Relaxed surfaces of CsLa12Zn6Ge5AsO13 (P2/m)

Miller indices refer to the conventional cell with roughly a = 7.2 Å, b = 4.1 Å, c = 51.4 Å, beta = 90.1°. A slab's termination, or an adsorbate's site, needn't be the most stable one. Unless it was free, the lattice is the bulk crystal's, which may come from another functional.

A (011) slab (6 As, 6 Cs, 30 Ge, 72 La, 78 O and 36 Zn atoms), relaxed in r2SCAN with the first 81 atoms held:
228
Lattice="7.2086 0 0 -0.292 51.5096 0 0 0 28.6141" pbc="T T F"
Cs -0.146 25.921 12.175
La 1.239 1.89 12.314
O 3.546 2.503 12.364
Zn 2.309 28.862 12.412
Ge 4.679 28.948 12.419
O 1.104 4.182 12.499
La 3.483 4.933 12.56
La -0.166 31.29 12.608
Zn 1.052 7.237 12.745
Ge 5.878 7.239 12.745
O 2.234 31.88 12.656
O -0.148 33.67 12.8
La 2.252 34.264 12.848
La 3.456 9.632 12.938
O 1.06 10.25 12.988
Zn -0.146 36.665 13.041
Ge 4.662 36.664 13.041
O 3.459 12.017 13.13
La 1.059 12.628 13.18
La 2.255 39.053 13.234
O -0.143 39.653 13.282
Zn 3.46 15.014 13.372
Ge 5.856 15.018 13.372
O 2.252 41.438 13.426
La -0.149 42.04 13.474
La 1.055 17.39 13.563
O 3.453 18.017 13.614
Zn 2.251 44.43 13.667
Ge 4.663 44.41 13.665
O 1.041 19.766 13.755
La 3.439 20.395 13.806
La -0.103 46.903 13.866
O 2.294 47.328 13.901
As 5.882 22.731 13.994
Zn 1.102 22.829 14.002
O -0.007 49.245 14.055
La 2.404 49.823 14.102
Cs 3.458 25.755 14.238
O 4.719 50.857 14.185
O 2.197 0.652 14.29
La 4.513 1.687 14.374
O 6.923 2.265 14.42
Zn 5.814 28.681 14.473
As 1.035 28.779 14.481
O 4.623 4.182 14.575
La 7.02 4.606 14.609
La 3.478 31.114 14.669
O 5.875 31.743 14.72
Ge 2.254 7.099 14.81
Zn 4.665 7.08 14.808
O 3.463 33.492 14.861
La 5.861 34.12 14.912
La 7.066 9.47 15.001
O 4.665 10.072 15.049
Ge 1.061 36.492 15.103
Zn 3.456 36.496 15.103
O 7.059 11.856 15.193
La 4.662 12.456 15.241
La 5.858 38.882 15.295
O 3.458 39.493 15.345
Ge 2.254 14.846 15.434
Zn 7.063 14.845 15.434
O 5.857 41.259 15.487
La 3.461 41.878 15.537
La 4.665 17.246 15.627
O 7.065 17.839 15.675
Ge 1.039 44.27 15.73
Zn 5.864 44.272 15.73
O 4.683 19.63 15.82
La 7.083 20.22 15.867
La 3.433 46.577 15.916
O 5.812 47.327 15.976
Ge 2.238 22.562 16.056
Zn 4.607 22.648 16.063
O 3.371 49.006 16.111
La 5.677 49.62 16.161
Cs 7.063 25.589 16.3
La 1.239 1.558 16.439
O 3.546 2.171 16.488
Zn 2.309 28.529 16.537
Ge 4.679 28.616 16.544
Ge 4.903 29.36 7.904
Ge 5.513 7.581 8.227
O 3.424 2.786 8.311
Cs 3.705 25.633 8.542
Ge 4.289 37.037 8.545
La 1.237 2.166 8.604
La 3.417 5.105 8.584
Zn 0.586 7.536 8.724
Zn 2.765 29.011 8.735
La -0.092 31.587 8.705
O 1.231 4.374 8.841
Ge 6.221 15.369 8.874
O 2.109 32.242 8.868
O -0.062 33.893 8.939
La 2.153 34.503 8.893
La 3.382 9.989 8.996
Zn 6.587 36.987 8.995
O 1.165 10.603 9.145
La 1.132 12.885 9.226
Ge 5.08 44.852 9.17
O 3.351 12.263 9.283
Zn 3.923 15.333 9.322
La 2.187 39.424 9.297
O -0.033 40.032 9.445
La -0.065 42.318 9.522
La 1.135 17.75 9.621
As 5.71 22.839 9.622
O 2.157 41.701 9.575
Zn 2.758 44.806 9.585
O 3.361 18.361 9.79
O 1.18 20.014 9.907
La 3.393 20.632 9.884
O 2.263 47.705 9.949
La 0.031 47.326 10.015
Zn 0.73 23.131 10.141
Zn 5.628 28.836 10.149
La 2.515 50.046 10.106
O 2.187 0.954 10.231
La 4.526 1.933 10.25
O 6.936 2.526 10.397
O 4.593 4.496 10.449
As 0.987 29.104 10.381
O 4.601 51.207 10.396
O 0.27 49.571 10.534
La 7.001 4.946 10.554
Ge 2.24 7.428 10.581
Zn 4.749 7.402 10.562
La 3.477 31.445 10.57
O 5.864 32.042 10.659
O 3.447 33.874 10.792
La 5.845 34.428 10.776
La 7.059 9.801 10.885
Ge 1.037 36.838 10.878
Zn 3.532 36.825 10.866
O 4.662 10.364 10.96
O 7.068 12.211 11.113
La 4.671 12.777 11.119
Ge 2.273 15.179 11.209
Zn 6.982 15.178 11.199
La 5.848 39.223 11.17
O 3.455 39.805 11.268
O 5.868 41.634 11.409
La 3.473 42.22 11.411
La 4.678 17.556 11.521
Ge 1.085 44.624 11.493
Zn 5.811 44.622 11.495
O 7.072 18.125 11.585
La 7.056 20.532 11.748
O 4.67 19.961 11.759
Zn 4.718 23.052 11.829
La 3.489 46.92 11.809
Ge 2.313 22.948 11.876
O 5.845 47.612 11.928
O 3.398 49.286 12.058
La 5.736 49.991 12.139
O 1.099 3.923 16.573
La 3.454 4.584 16.681
La -0.131 30.974 16.696
O 2.255 31.518 16.748
O -0.142 33.37 16.891
Zn 1.116 6.886 16.98
Ge 5.839 6.899 16.982
La 2.254 33.943 16.96
La 3.447 9.287 17.065
O 1.053 9.887 17.068
O 3.464 11.716 17.214
La 1.069 12.284 17.298
Zn -0.06 36.324 17.274
Ge 4.646 36.32 17.274
La 2.248 38.727 17.351
O -0.149 39.297 17.368
O 2.256 41.146 17.518
Zn 3.382 14.674 17.604
Ge 5.878 14.686 17.602
La -0.142 41.704 17.589
La 1.067 17.062 17.693
O 3.456 17.653 17.685
O 1.044 19.477 17.839
La 3.435 20.056 17.892
Zn 2.17 44.104 17.913
Ge 4.68 44.087 17.898
La -0.075 46.562 17.916
O 6.709 1.983 18.037
O 2.328 47.026 18.033
O -0.006 48.996 18.071
O 2.341 0.331 18.176
As 5.904 22.466 18.177
La 2.403 49.583 18.233
O 4.75 50.575 18.238
Zn 1.283 22.63 18.312
La 4.445 1.46 18.433
Zn 6.214 28.398 18.355
O 4.672 3.827 18.539
La 6.903 4.221 18.498
La 3.555 30.853 18.598
O 5.767 31.46 18.576
Cs 3.491 25.648 18.679
O 3.581 33.117 18.688
As 1.282 28.447 18.807
La 5.801 33.745 18.849
Zn 4.175 6.712 18.895
La 6.988 9.194 18.949
O 4.764 9.819 18.903
O 6.95 11.493 19.029
La 4.731 12.083 19.183
Zn 3 36.174 19.162
La 5.788 38.617 19.248
O 3.569 39.243 19.191
Ge 1.854 6.697 19.31
O 5.752 40.905 19.332
Zn 0.321 14.511 19.49
O 6.971 17.605 19.546
La 3.537 41.514 19.479
La 4.746 16.985 19.567
O 4.807 19.277 19.602
Ge 0.7 36.125 19.604
O 5.699 47.144 19.631
La 7.002 19.872 19.788
Zn 6.335 43.973 19.754
Ge 2.624 14.502 19.93
Zn 4.142 22.43 19.869
La 3.51 46.403 19.885
La 5.7 49.344 19.868
O 3.511 48.736 20.156
Ge 1.41 43.942 20.252
Ge 1.971 22.176 20.618
Cs 7 24.939 21.12

A (012) slab (6 As, 6 Cs, 30 Ge, 72 La, 78 O and 36 Zn atoms), relaxed in r2SCAN with the first 96 atoms held:
228
Lattice="7.2086 0 0 -0.292 52.0058 0 0 0 29.9328" pbc="T T F"
O 2.252 42.689 12.434
Zn 5.814 29.889 12.467
As 1.035 29.986 12.483
La -0.149 43.285 12.531
O 1.104 4.965 12.641
La 4.665 18.398 12.71
La 3.483 5.709 12.761
O 7.065 18.986 12.805
La 3.478 32.299 12.855
Ge 4.663 45.632 12.909
Zn 2.251 45.652 12.912
O 5.875 32.922 12.956
Zn 1.052 7.991 13.129
Ge 5.878 7.993 13.129
O 4.683 20.759 13.091
La 7.083 21.344 13.185
O 3.463 34.654 13.235
La 5.861 35.276 13.335
La -0.103 48.102 13.307
O 2.294 48.523 13.375
La 3.456 10.363 13.511
O 1.06 10.976 13.61
Ge 2.238 23.663 13.559
Zn 4.607 23.749 13.573
Ge 1.061 37.625 13.714
Zn 3.456 37.629 13.714
O -0.007 50.421 13.681
La 2.404 50.994 13.773
O 5.011 0.012 13.938
O 3.459 12.725 13.892
La 1.059 13.33 13.989
Cs -0.146 26.661 14.042
O 2.197 1.304 14.146
La 5.858 39.993 14.095
O 3.458 40.598 14.193
La 4.513 2.329 14.312
O 6.923 2.902 14.404
Zn 3.46 15.694 14.37
Ge 5.856 15.698 14.371
Zn 2.309 29.574 14.512
Ge 4.679 29.659 14.526
O 5.857 42.347 14.475
La 3.461 42.96 14.574
O 4.623 4.8 14.71
La 1.055 18.047 14.749
La 7.02 5.221 14.778
O 3.453 18.668 14.85
La -0.166 31.979 14.899
O 2.234 32.563 14.994
Ge 1.039 45.329 14.956
Zn 5.864 45.331 14.956
O 1.041 20.401 15.129
Ge 2.254 7.69 15.176
Zn 4.665 7.671 15.172
La 3.439 21.024 15.229
O -0.148 34.337 15.279
La 3.433 47.614 15.324
La 2.252 34.924 15.374
O 5.812 48.357 15.444
La 7.066 10.038 15.554
As 5.882 23.337 15.602
Zn 1.102 23.434 15.618
O 4.665 10.634 15.65
O 3.371 50.02 15.712
Zn -0.146 37.303 15.757
Ge 4.662 37.302 15.757
La 5.677 50.628 15.81
O 7.059 12.402 15.935
La 4.662 12.996 16.031
Cs 3.458 26.332 16.085
La 2.255 39.668 16.139
O -0.143 40.263 16.235
La 1.239 2.037 16.36
Ge 2.254 15.363 16.412
Zn 7.063 15.362 16.412
O 3.546 2.644 16.458
O 2.252 42.03 16.519
Zn 5.814 29.23 16.552
As 1.035 29.327 16.568
La -0.149 42.627 16.616
O 1.104 4.307 16.726
La 3.483 5.05 16.846
La 4.665 17.74 16.795
O 7.065 18.328 16.89
La 3.478 31.64 16.94
O 5.875 32.263 17.041
Zn 2.251 44.994 16.997
Ge 4.663 44.974 16.994
Zn 1.052 7.333 17.214
Ge 5.878 7.335 17.214
O 4.683 20.101 17.176
La 7.083 20.685 17.27
O 3.463 33.996 17.32
La 5.861 34.617 17.42
La -0.103 47.444 17.392
O 2.294 47.864 17.46
As 1.241 30.777 8.174
O 3.426 3.856 8.41
Ge 5.502 8.674 8.64
La 1.237 3.206 8.683
Zn 6.208 30.544 8.66
La 3.409 6.165 8.82
O 1.231 5.402 9.029
La 3.521 32.949 8.982
Zn 0.575 8.593 9.141
Cs 6.956 27.212 9.225
O 5.737 33.56 9.16
Ge 0.687 38.349 9.252
O 3.555 35.192 9.427
La 5.773 35.831 9.413
O 2.422 49.231 9.397
La 0.237 48.832 9.533
La 3.38 11.03 9.611
Zn 2.988 38.272 9.692
O 1.166 11.631 9.807
La 2.614 51.561 9.832
Ge 6.218 16.417 9.911
O 3.349 13.275 10.078
La 1.131 13.903 10.07
O 4.966 0.641 10.216
O 2.21 1.871 10.212
La 5.785 40.677 10.191
La 4.538 2.908 10.271
Zn 2.19 30.148 10.293
O 0.389 50.93 10.289
Zn 3.918 16.334 10.351
Ge 4.616 30.24 10.375
O 3.573 41.276 10.376
O 6.934 3.448 10.471
O 4.599 5.42 10.628
O 5.745 42.943 10.647
La 3.531 43.546 10.653
Ge 1.231 46.032 10.656
La 7.01 5.862 10.779
La 1.119 18.738 10.838
La -0.137 32.637 10.833
Zn 6.07 45.918 10.9
Ge 2.237 8.34 10.978
Zn 4.752 8.319 10.958
O 3.338 19.347 11.046
O 2.248 33.188 10.963
O -0.155 35.02 11.232
O 1.166 21.005 11.273
La 3.38 21.596 11.317
As 5.625 24.059 11.319
La 2.242 35.584 11.298
La 3.49 48.234 11.277
O 5.864 48.902 11.354
La 7.059 10.694 11.477
O 4.66 11.247 11.596
Zn -0.067 37.973 11.56
Ge 4.639 37.975 11.562
O 3.441 50.577 11.711
Zn 0.698 24.055 11.783
Cs 3.405 26.992 11.78
La 5.762 51.275 11.843
O 7.066 13.079 11.89
La 4.67 13.645 11.95
La 2.246 40.327 12.049
Ge 2.27 16.045 12.22
Zn 6.977 16.039 12.217
O -0.161 40.892 12.173
La 1.231 2.656 12.411
O 3.545 3.323 12.407
La 3.438 9.695 17.591
O 1.054 10.294 17.635
Ge 2.227 23.03 17.678
Zn 4.606 23.153 17.71
O -0.025 49.869 17.684
O 3.464 12.095 17.935
Ge 1.039 36.941 17.899
Zn 3.535 36.963 17.914
La 2.387 50.42 17.87
O 4.74 51.429 17.941
O 2.338 0.675 17.989
O 6.704 2.317 18.005
La 1.071 12.669 18.071
La 5.834 39.359 18.186
O 3.439 39.907 18.232
La 4.439 1.782 18.343
Zn 2.752 28.897 18.296
O 5.85 41.735 18.506
O 4.69 4.149 18.62
La 6.924 4.518 18.63
Zn 3.386 15.03 18.568
Ge 5.882 15.022 18.558
Cs -0.01 25.974 18.553
La 3.459 42.322 18.667
La -0.088 31.414 18.83
O 2.109 31.993 18.794
La 1.072 17.414 18.851
O 3.468 17.974 18.878
Ge 4.991 28.925 18.918
O -0.043 33.665 19.117
Ge 1.027 44.705 19.093
O 5.673 47.923 19.1
Zn 4.227 7.009 19.157
O 1.051 19.79 19.164
Zn 5.798 44.779 19.227
La 3.445 20.375 19.283
La 2.187 34.247 19.281
La 3.526 47.14 19.325
Ge 1.886 6.952 19.51
La 6.996 9.447 19.453
O 4.775 10.06 19.45
La 5.674 50.1 19.502
O 6.956 11.72 19.728
As 5.908 22.691 19.713
O 3.494 49.467 19.717
Zn 6.588 36.666 19.77
La 4.736 12.307 19.923
Zn 1.304 22.925 19.957
La 2.154 39.111 20.061
O -0.064 39.728 20.051
Ge 4.289 36.576 20.213
O 2.109 41.361 20.297
Zn 0.333 14.719 20.423
La -0.092 41.999 20.502
La 4.762 17.189 20.717
O 6.978 17.806 20.727
Ge 2.632 14.641 20.866
O 4.805 19.447 20.928
Zn 2.613 44.492 20.912
La 7.004 20.08 21.15
Cs 3.724 26.11 21.338
Zn 4.114 22.631 21.368
Ge 4.868 44.224 21.39
Ge 1.97 22.319 22.186

A (010) slab (6 As, 6 Cs, 30 Ge, 72 La, 78 O and 36 Zn atoms), relaxed in r2SCAN with the first 76 atoms held:
228
Lattice="7.2086 0 0 -0.292 51.3432 0 0 0 26.7243" pbc="T T F"
La 1.239 1.73 12.328
O 3.546 2.345 12.328
O 1.104 4.029 12.328
La 3.483 4.782 12.328
Zn 1.052 7.094 12.328
Ge 5.878 7.096 12.328
La 3.456 9.496 12.328
O 1.06 10.117 12.328
O 3.459 11.889 12.328
La 1.059 12.502 12.328
Zn 3.46 14.896 12.328
Ge 5.856 14.9 12.328
La 1.055 17.28 12.328
O 3.453 17.909 12.328
O 1.041 19.664 12.328
La 3.439 20.295 12.328
As 5.882 22.638 12.328
Zn 1.102 22.736 12.328
Cs 3.458 25.672 12.328
Zn 5.814 28.607 12.328
As 1.035 28.705 12.328
La 3.478 31.048 12.328
O 5.875 31.679 12.328
O 3.463 33.434 12.328
La 5.861 34.064 12.328
Ge 1.061 36.443 12.328
Zn 3.456 36.447 12.328
La 5.858 38.841 12.328
O 3.458 39.454 12.328
O 5.857 41.226 12.328
La 3.461 41.847 12.328
Ge 1.039 44.247 12.328
Zn 5.864 44.249 12.328
La 3.433 46.561 12.328
O 5.812 47.314 12.328
O 3.371 48.999 12.328
La 5.677 49.614 12.328
O 2.197 0.654 14.397
La 4.513 1.692 14.397
O 6.923 2.272 14.397
O 4.623 4.195 14.397
La 7.02 4.621 14.397
Ge 2.254 7.123 14.397
Zn 4.665 7.103 14.397
La 7.066 9.5 14.397
O 4.665 10.104 14.397
O 7.059 11.895 14.397
La 4.662 12.497 14.397
Ge 2.254 14.894 14.397
Zn 7.063 14.893 14.397
La 4.665 17.302 14.397
O 7.065 17.897 14.397
O 4.683 19.693 14.397
La 7.083 20.286 14.397
Ge 2.238 22.635 14.397
Zn 4.607 22.722 14.397
Cs -0.146 25.672 14.397
Zn 2.309 28.622 14.397
Ge 4.679 28.708 14.397
La -0.166 31.058 14.397
O 2.234 31.65 14.397
O -0.148 33.446 14.397
La 2.252 34.041 14.397
Ge 4.662 36.449 14.397
Zn -0.146 36.45 14.397
La 2.255 38.846 14.397
O -0.143 39.448 14.397
O 2.252 41.239 14.397
La -0.149 41.843 14.397
Zn 2.251 44.241 14.397
Ge 4.663 44.221 14.397
La -0.103 46.722 14.397
O 2.294 47.148 14.397
O -0.007 49.071 14.397
La 2.404 49.651 14.397
O 4.719 50.689 14.397
Cs 3.458 25.672 7.41
Ge 5.527 7.116 7.81
Ge 6.221 14.917 7.815
Ge 0.696 36.426 7.815
Ge 1.39 44.227 7.81
As 5.641 22.579 7.939
As 1.275 28.764 7.939
O 3.463 2.376 8.29
La 3.427 4.703 8.334
Zn 0.607 7.087 8.287
Zn 3.921 14.892 8.263
Zn 2.996 36.451 8.263
Zn 6.31 44.256 8.287
La 3.489 46.641 8.334
O 3.454 48.967 8.29
La 3.386 9.556 8.367
La 1.13 12.455 8.363
La 1.129 17.349 8.373
La 3.383 20.253 8.392
Zn 0.69 22.722 8.427
Zn 6.226 28.621 8.427
La 3.533 31.09 8.392
La 5.788 33.994 8.373
La 5.786 38.888 8.363
La 3.531 41.787 8.367
O 1.168 10.175 8.465
O 3.351 11.846 8.472
O 3.348 17.982 8.484
O 1.166 19.644 8.473
O 5.75 31.699 8.473
O 3.568 33.361 8.484
O 3.566 39.497 8.472
O 5.748 41.168 8.465
La 1.266 1.769 8.569
O 1.236 3.995 8.636
O 5.681 47.348 8.636
La 5.651 49.575 8.569
Zn 4.761 7.108 10.146
Zn 6.978 14.897 10.149
Cs -0.146 25.672 10.118
Zn -0.061 36.446 10.149
Zn 2.156 44.235 10.146
Ge 2.248 7.126 10.159
Ge 2.272 14.905 10.154
Ge 2.288 22.731 10.179
Zn 4.704 22.808 10.163
Zn 2.212 28.535 10.163
Ge 4.628 28.612 10.179
Ge 4.645 36.438 10.154
Ge 4.669 44.217 10.159
O 2.21 0.661 10.33
La 4.523 1.715 10.252
O 4.603 4.187 10.258
La 7.017 4.656 10.326
La 7.061 9.512 10.264
O 4.663 10.08 10.294
O 7.069 11.932 10.296
La 4.671 12.494 10.269
La 4.671 17.296 10.268
O 7.066 17.877 10.295
O 4.668 19.725 10.303
La 7.051 20.283 10.282
La -0.135 31.061 10.282
O 2.249 31.618 10.303
O -0.149 33.466 10.295
La 2.246 34.047 10.268
La 2.246 38.849 10.269
O -0.152 39.411 10.296
O 2.253 41.263 10.294
La -0.144 41.831 10.264
La -0.101 46.687 10.326
O 2.314 47.156 10.258
La 2.394 49.629 10.252
O 4.707 50.682 10.33
O 6.931 2.221 10.351
O -0.015 49.122 10.351
La 1.197 1.662 16.4
O 3.532 2.373 16.392
O 1.078 4.091 16.372
O 1.054 10.086 16.416
O 3.468 11.917 16.422
O 3.455 17.866 16.41
O 1.039 19.693 16.413
La 3.429 20.282 16.437
La 3.488 31.061 16.437
O 5.877 31.65 16.413
O 3.461 33.477 16.41
O 3.449 39.426 16.422
O 5.863 41.257 16.416
O 5.838 47.252 16.372
O 3.384 48.97 16.392
La 5.72 49.681 16.4
La 3.434 4.72 16.466
La 3.448 9.475 16.486
La 1.073 12.484 16.462
La 1.065 17.285 16.471
As 5.886 22.666 16.513
As 1.031 28.677 16.513
La 5.852 34.058 16.471
La 5.844 38.86 16.462
La 3.469 41.868 16.486
La 3.483 46.623 16.466
Zn 1.12 7.069 16.579
Ge 5.845 7.107 16.562
Zn 3.379 14.893 16.575
Ge 5.874 14.905 16.563
Zn 1.232 22.837 16.643
Cs 3.458 25.672 16.607
Zn 5.684 28.506 16.643
Ge 1.042 36.438 16.563
Zn 3.537 36.45 16.575
Ge 1.071 44.236 16.562
Zn 5.797 44.274 16.579
O 6.678 2.272 17.924
O 0.239 49.072 17.924
O 2.297 0.56 18.174
O 6.952 11.839 18.247
O 4.792 19.632 18.206
O 2.125 31.711 18.206
O -0.036 39.504 18.247
O 4.619 50.783 18.174
La 6.879 4.482 18.291
O 4.764 10.167 18.266
La 4.74 17.355 18.349
O 6.964 17.964 18.27
La 6.995 20.247 18.338
Zn 4.147 22.769 18.251
Zn 2.77 28.574 18.251
La -0.079 31.096 18.338
O -0.048 33.379 18.27
La 2.177 33.988 18.349
O 2.153 41.177 18.266
La 0.038 46.861 18.291
La 4.446 1.647 18.409
O 4.67 4.182 18.355
La 6.988 9.537 18.35
La 4.733 12.437 18.359
La 2.184 38.906 18.359
La -0.071 41.806 18.35
O 2.247 47.161 18.355
La 2.47 49.696 18.409
Zn 4.192 6.988 18.478
Zn 0.318 14.882 18.455
Zn 6.598 36.461 18.455
Zn 2.724 44.355 18.478
Ge 1.869 7.119 18.897
Ge 2.619 14.908 18.902
Ge 4.298 36.436 18.902
Ge 5.048 44.224 18.897
Ge 1.948 22.563 18.961
Ge 4.968 28.78 18.961
Cs -0.146 25.672 19.589
